Relaxed structures from a DFT study of these cases:
- Ni on Ta's site in TaSi2 (P6222)
- Ni on Si's site in TaSi2 (P6222)

They can include metastable forms and reference structures, such as a clean host or a free molecule. Learned potentials proposed many of the starting structures, and made any amorphous part.

A periodic cell (NiSi162Ta80), relaxed in r2SCAN:
243
Lattice="14.3266 0 0 -7.1633 12.4072 0 0 0 19.6811" pbc="T T T"
Si 10.648 0.633 1.093
Si 1.129 0.695 1.08
Si 5.907 0.657 1.094
Ta 3.584 2.074 1.095
Ta 8.347 2.06 1.099
Ni -0.801 2.295 1.093
Si 1.285 3.499 1.093
Si 6.03 3.479 1.093
Si 10.824 3.451 1.072
Si -1.221 4.767 1.107
Si 3.537 4.799 1.093
Si 8.316 4.782 1.088
Ta 1.201 6.202 1.092
Ta 5.979 6.209 1.093
Ta 10.759 6.173 1.09
Si -1.138 7.601 1.096
Si 3.64 7.618 1.093
Si 8.417 7.617 1.093
Si -3.644 8.925 1.093
Si 1.134 8.923 1.093
Si 5.911 8.947 1.099
Ta -1.204 10.334 1.093
Ta 3.57 10.335 1.088
Ta 8.338 10.367 1.096
Si 1.249 11.749 1.093
Si -3.538 11.757 1.09
Si 6.013 11.784 1.115
Si 12.011 2.724 3.228
Ta 2.365 0.025 3.269
Si 4.772 1.316 3.28
Si 9.556 1.311 3.279
Si -0.061 1.382 3.256
Si 2.385 2.828 3.281
Si 7.162 2.818 3.281
Ta 0.009 4.149 3.302
Ta 4.782 4.139 3.282
Ta 9.578 4.104 3.265
Si -2.377 5.432 3.282
Si 7.176 5.437 3.277
Si 2.392 5.453 3.281
Si 0.003 6.956 3.28
Si 4.78 6.961 3.279
Si 9.556 6.953 3.278
Ta -2.39 8.271 3.279
Ta 2.389 8.273 3.279
Ta 7.167 8.268 3.278
Si -4.779 9.586 3.28
Si -0.005 9.584 3.279
Si 4.776 9.591 3.279
Si -2.4 11.102 3.278
Si 2.383 11.091 3.276
Si 7.153 11.104 3.287
Ta -0.009 12.402 3.28
Ta 4.765 12.405 3.298
Si 3.63 0.658 5.464
Si 8.41 0.654 5.465
Si 13.189 0.658 5.474
Ta 1.19 2.068 5.467
Ta 5.968 2.068 5.468
Ta 10.742 2.07 5.47
Si -1.26 3.473 5.464
Si 3.525 3.483 5.468
Si 8.309 3.478 5.463
Si 1.257 4.791 5.474
Si 6.032 4.793 5.467
Si 10.809 4.778 5.463
Ta -1.189 6.198 5.466
Ta 3.586 6.205 5.468
Ta 8.364 6.199 5.463
Si -3.638 7.614 5.463
Si 1.139 7.616 5.469
Si 5.915 7.617 5.465
Si -1.138 8.924 5.464
Si 3.639 8.927 5.468
Si 8.415 8.925 5.464
Ta -3.588 10.342 5.466
Ta 1.19 10.337 5.467
Ta 5.968 10.341 5.472
Si -6.032 11.763 5.467
Si -1.257 11.75 5.468
Si 3.52 11.753 5.471
Ta -3.58 6.203 7.648
Ta 8.354 10.337 7.648
Si 1.136 0.657 7.655
Si 5.91 0.655 7.654
Si 10.687 0.658 7.653
Ta -1.193 2.069 7.663
Ta 3.583 2.069 7.654
Ta 8.358 2.067 7.653
Si 1.253 3.478 7.653
Si 6.029 3.48 7.653
Si 10.804 3.479 7.655
Si -1.249 4.787 7.651
Si 3.524 4.791 7.654
Si 8.302 4.789 7.651
Ta 1.194 6.205 7.656
Ta 5.97 6.204 7.653
Si -1.137 7.615 7.654
Si 3.639 7.616 7.655
Si 8.415 7.613 7.652
Si -3.639 8.927 7.652
Si 1.136 8.927 7.654
Si 5.913 8.926 7.655
Ta -1.195 10.338 7.653
Ta 3.582 10.34 7.653
Si -3.526 11.753 7.652
Si 1.252 11.752 7.653
Si 6.024 11.756 7.654
Ta 2.388 0 9.84
Ta 7.163 -0.001 9.84
Ta 11.938 0 9.84
Si 0.002 1.31 9.842
Si 4.775 1.312 9.84
Si 9.551 1.311 9.839
Si 2.388 2.824 9.84
Si 7.164 2.823 9.84
Si 11.937 2.825 9.842
Ta 0.001 4.136 9.839
Ta 4.777 4.135 9.84
Ta 9.551 4.136 9.84
Si -2.387 5.448 9.839
Si 2.389 5.447 9.841
Si 7.165 5.447 9.839
Si -0.001 6.96 9.841
Si 4.776 6.96 9.841
Si 9.553 6.959 9.839
Ta -2.389 8.272 9.84
Ta 2.388 8.272 9.841
Ta 7.164 8.271 9.841
Si -4.776 9.584 9.839
Si 0 9.583 9.84
Si 4.777 9.584 9.841
Si -2.389 11.095 9.839
Si 2.387 11.096 9.84
Si 7.163 11.094 9.84
Si 3.639 0.655 12.027
Si 8.415 0.655 12.028
Si 13.191 0.654 12.026
Ta 1.194 2.068 12.029
Ta 5.969 2.068 12.026
Ta 10.744 2.068 12.028
Si -1.252 3.482 12.026
Si 3.524 3.481 12.027
Si 8.3 3.481 12.027
Si 1.252 4.792 12.028
Si 6.028 4.792 12.027
Si 10.802 4.792 12.028
Ta -1.194 6.204 12.027
Ta 3.582 6.205 12.028
Ta 8.357 6.205 12.027
Si -3.64 7.615 12.029
Si 1.136 7.615 12.028
Si 5.912 7.617 12.028
Si -1.137 8.926 12.029
Si 3.64 8.929 12.028
Si 8.415 8.929 12.029
Ta -3.582 10.339 12.027
Ta 1.193 10.339 12.028
Ta 5.97 10.339 12.028
Si -6.026 11.751 12.029
Si -1.252 11.751 12.027
Si 3.523 11.751 12.029
Si 1.133 0.661 14.217
Si 5.911 0.656 14.214
Si 10.689 0.655 14.215
Ta -1.192 2.068 14.205
Ta 3.583 2.068 14.212
Ta 8.358 2.068 14.214
Si 1.25 3.482 14.215
Si 6.028 3.479 14.213
Si 10.805 3.475 14.214
Si -1.251 4.791 14.213
Si 3.524 4.792 14.214
Si 8.299 4.794 14.213
Ta 1.195 6.204 14.214
Ta 5.97 6.204 14.215
Ta 10.742 6.202 14.219
Si -1.135 7.613 14.216
Si 3.641 7.617 14.214
Si 8.413 7.617 14.215
Si -3.64 8.928 14.216
Si 1.134 8.926 14.214
Si 5.911 8.931 14.217
Ta -5.969 10.341 14.22
Ta -1.196 10.339 14.215
Ta 3.581 10.34 14.215
Si -3.525 11.751 14.214
Si 1.252 11.751 14.215
Si 6.027 11.753 14.213
Ta 2.385 0.007 16.402
Si -0.01 1.308 16.404
Si 4.778 1.314 16.399
Si 9.551 1.308 16.397
Si 2.39 2.829 16.394
Si 7.162 2.824 16.4
Si 11.94 2.821 16.394
Ta -0.002 4.133 16.4
Ta 4.779 4.139 16.4
Ta 9.552 4.134 16.396
Si -2.38 5.437 16.401
Si 2.391 5.447 16.4
Si 7.166 5.45 16.403
Si -0.003 6.951 16.404
Si 4.779 6.964 16.401
Si 9.549 6.961 16.404
Ta -2.389 8.264 16.402
Ta 2.387 8.271 16.4
Ta 7.162 8.28 16.405
Si -4.776 9.585 16.405
Si -0.004 9.579 16.4
Si 4.778 9.593 16.405
Si -2.392 11.095 16.404
Si 2.384 11.093 16.402
Si 7.154 11.107 16.405
Ta -0.004 12.405 16.401
Ta 4.776 12.404 16.398
Si 3.638 0.66 18.588
Si 8.409 0.654 18.592
Si 13.141 0.769 18.64
Ta 1.21 2.069 18.566
Ta 5.971 2.068 18.589
Ta 10.738 2.06 18.57
Si -1.222 3.393 18.612
Si 3.53 3.481 18.587
Si 8.306 3.476 18.589
Si 1.253 4.787 18.587
Si 6.03 4.795 18.589
Si 10.805 4.778 18.581
Ta -1.184 6.172 18.599
Ta 3.588 6.208 18.586
Ta 8.356 6.208 18.589
Si -3.638 7.611 18.588
Si 1.138 7.611 18.588
Si 5.909 7.632 18.591
Si -1.137 8.913 18.59
Si 3.634 8.93 18.587
Si 8.412 8.934 18.59
Ta -3.583 10.338 18.589
Ta 1.185 10.334 18.588
Ta 5.955 10.379 18.603
Si -1.254 11.747 18.589
Si -6.035 11.768 18.586
Si 3.526 11.756 18.589

A periodic cell (NiSi161Ta81), relaxed in r2SCAN:
243
Lattice="14.3266 0 0 -7.1633 12.4072 0 0 0 19.6811" pbc="T T T"
Ta 3.603 2.067 1.034
Si 1.165 0.674 1.098
Si 5.892 0.663 1.115
Si 10.685 0.658 1.091
Ta 8.355 2.067 1.093
Ta 13.124 2.059 1.092
Si 6.023 3.478 1.086
Si 10.804 3.479 1.095
Si -1.241 4.783 1.093
Si 3.517 4.778 1.102
Si 8.301 4.792 1.093
Ta 1.199 6.205 1.101
Ta 5.971 6.203 1.094
Ta 10.743 6.202 1.091
Si -1.134 7.614 1.097
Si 3.634 7.607 1.099
Si 8.415 7.614 1.093
Si -3.636 8.925 1.092
Si 1.136 8.928 1.093
Si 5.912 8.928 1.093
Ta -1.19 10.339 1.095
Ta 3.584 10.343 1.095
Ta 8.357 10.336 1.095
Si -3.52 11.757 1.085
Si 1.247 11.752 1.094
Si 6.033 11.756 1.096
Si 1.307 3.438 1.195
Ta 7.163 0.006 3.282
Ta 11.939 0.006 3.279
Si 9.551 1.314 3.28
Si 0.139 1.407 3.25
Si 4.637 1.407 3.31
Ni 2.388 2.784 3.28
Si 7.156 2.817 3.279
Si 11.946 2.817 3.282
Ta 9.551 4.135 3.28
Ta -0.033 4.154 3.288
Ta 4.808 4.154 3.272
Si 2.388 5.279 3.28
Si -2.392 5.445 3.278
Si 7.168 5.445 3.283
Si 0.011 6.954 3.286
Si 4.764 6.954 3.274
Si 9.551 6.958 3.28
Ta -2.387 8.276 3.282
Ta 2.388 8.272 3.28
Ta 7.162 8.276 3.278
Si -4.776 9.581 3.28
Si 0 9.585 3.283
Si 4.776 9.585 3.278
Si -2.389 11.114 3.279
Si 2.388 11.102 3.28
Si 7.165 11.114 3.281
Ta -4.776 12.357 3.28
Si 13.21 0.663 5.445
Si 3.468 3.438 5.365
Si 3.611 0.674 5.463
Si 8.417 0.658 5.47
Ta 1.173 2.067 5.527
Ta 5.978 2.059 5.468
Ta 10.747 2.067 5.467
Si -1.248 3.478 5.475
Si 8.298 3.479 5.465
Si 1.258 4.778 5.458
Si 6.016 4.783 5.467
Si 10.801 4.792 5.467
Ta -1.195 6.203 5.467
Ta 3.577 6.205 5.459
Ta 8.359 6.202 5.47
Si -3.64 7.614 5.467
Si 1.141 7.607 5.462
Si 5.909 7.614 5.464
Si -1.136 8.928 5.467
Si 3.639 8.928 5.467
Si 8.411 8.925 5.469
Ta -3.581 10.336 5.465
Ta 1.191 10.343 5.466
Ta 5.966 10.339 5.465
Si -6.031 11.757 5.475
Si -1.257 11.756 5.464
Si 3.528 11.752 5.467
Ta 3.574 2.071 7.648
Si 6.019 3.477 7.649
Si 3.529 4.77 7.624
Si -3.524 11.755 7.65
Si 6.023 11.756 7.649
Si 1.138 0.651 7.671
Si 5.907 0.654 7.652
Si 10.689 0.655 7.654
Ta -1.186 2.069 7.656
Ta 8.358 2.068 7.657
Si 1.259 3.494 7.665
Si 10.805 3.481 7.654
Si -1.249 4.794 7.655
Si 8.297 4.789 7.654
Ta 1.196 6.21 7.657
Ta 5.966 6.201 7.651
Ta 10.743 6.203 7.656
Si -1.136 7.616 7.654
Si 3.634 7.612 7.653
Si 8.413 7.614 7.654
Si -3.639 8.928 7.654
Si 1.135 8.927 7.651
Si 5.914 8.926 7.652
Ta -1.194 10.339 7.654
Ta 3.583 10.34 7.654
Ta 8.355 10.337 7.655
Si 1.253 11.752 7.654
Ta 7.162 0.001 9.839
Si -0.001 1.313 9.844
Si 4.774 1.315 9.838
Si 9.552 1.311 9.84
Si 2.39 2.825 9.842
Si 7.16 2.825 9.837
Si 11.939 2.823 9.843
Ta -0.002 4.137 9.846
Ta 4.777 4.138 9.841
Ta 9.551 4.135 9.841
Si -2.388 5.448 9.841
Si 2.396 5.447 9.833
Si 7.163 5.448 9.84
Si 0 6.96 9.841
Si 4.775 6.957 9.839
Si 9.55 6.96 9.841
Ta -2.388 8.271 9.841
Ta 2.387 8.272 9.84
Ta 7.163 8.271 9.841
Si -4.775 9.584 9.841
Si 0 9.583 9.84
Si 4.776 9.583 9.84
Si -2.389 11.095 9.84
Si 2.387 11.095 9.84
Si 7.16 11.095 9.84
Ta -4.774 12.406 9.846
Ta 4.774 12.406 9.843
Si 3.641 0.656 12.028
Si 8.414 0.656 12.027
Si 13.19 0.656 12.029
Ta 1.194 2.068 12.028
Ta 5.969 2.068 12.026
Ta 10.745 2.068 12.028
Si -1.253 3.48 12.03
Si 3.525 3.482 12.028
Si 8.299 3.48 12.026
Si 1.255 4.794 12.025
Si 6.027 4.792 12.026
Si 10.803 4.791 12.028
Ta -1.193 6.204 12.028
Ta 3.582 6.205 12.028
Ta 8.357 6.203 12.027
Si -3.64 7.615 12.028
Si 1.136 7.616 12.027
Si 5.911 7.616 12.027
Si -1.136 8.927 12.027
Si 3.64 8.928 12.027
Si 8.415 8.927 12.027
Ta -3.582 10.339 12.028
Ta 1.194 10.34 12.027
Ta 5.969 10.339 12.029
Si -6.029 11.751 12.028
Si -1.252 11.751 12.026
Si 3.523 11.752 12.028
Si 1.135 0.656 14.213
Si 5.912 0.656 14.212
Si 10.688 0.656 14.215
Ta -1.194 2.068 14.215
Ta 3.581 2.068 14.213
Ta 8.357 2.068 14.214
Si 1.251 3.482 14.213
Si 6.028 3.48 14.212
Si 10.803 3.48 14.215
Si -1.252 4.792 14.215
Si 3.521 4.794 14.216
Si 8.299 4.791 14.213
Ta -3.582 6.203 14.214
Ta 1.193 6.205 14.214
Ta 5.969 6.204 14.213
Si -1.135 7.616 14.215
Si 3.639 7.616 14.215
Si 8.415 7.615 14.214
Si -3.64 8.927 14.214
Si 1.136 8.928 14.214
Si 5.911 8.927 14.214
Ta -5.969 10.339 14.213
Ta -1.194 10.339 14.213
Ta 3.582 10.34 14.214
Si -3.522 11.751 14.213
Si 1.253 11.752 14.214
Si 6.028 11.751 14.216
Ta 11.94 0.001 16.402
Si 0.001 1.315 16.404
Si 4.776 1.313 16.397
Si 9.55 1.311 16.402
Si 2.386 2.825 16.4
Si 7.163 2.823 16.399
Si 11.942 2.825 16.404
Ta -0.001 4.138 16.401
Ta 4.778 4.137 16.395
Ta 9.551 4.135 16.401
Si -2.387 5.448 16.402
Si 2.379 5.447 16.409
Si 7.163 5.448 16.4
Si 0.001 6.957 16.403
Si 4.775 6.96 16.4
Si 9.552 6.96 16.401
Ta -2.387 8.271 16.4
Ta 2.388 8.272 16.401
Ta 7.163 8.271 16.4
Si -4.776 9.584 16.401
Si -0.001 9.583 16.401
Si 4.775 9.583 16.401
Si -2.384 11.095 16.401
Si 2.388 11.095 16.401
Si 7.165 11.095 16.402
Ta -4.777 12.406 16.396
Ta 0.001 12.406 16.398
Si 3.637 0.651 18.571
Si 8.413 0.655 18.587
Si 13.195 0.654 18.589
Ta 1.202 2.071 18.593
Ta 5.961 2.069 18.586
Ta 10.744 2.068 18.585
Si -1.243 3.477 18.593
Si 3.517 3.494 18.576
Si 8.298 3.481 18.587
Si 1.247 4.77 18.617
Si 6.025 4.794 18.586
Si 10.805 4.789 18.588
Ta -1.191 6.201 18.591
Ta 3.58 6.21 18.585
Ta 8.359 6.203 18.586
Si -3.638 7.614 18.587
Si 1.141 7.612 18.588
Si 5.911 7.616 18.587
Si -1.138 8.926 18.589
Si 3.64 8.927 18.59
Si 8.415 8.928 18.587
Ta -3.58 10.337 18.586
Ta 1.192 10.34 18.587
Ta 5.969 10.339 18.587
Si -6.027 11.755 18.592
Si -1.247 11.756 18.592
Si 3.523 11.752 18.588
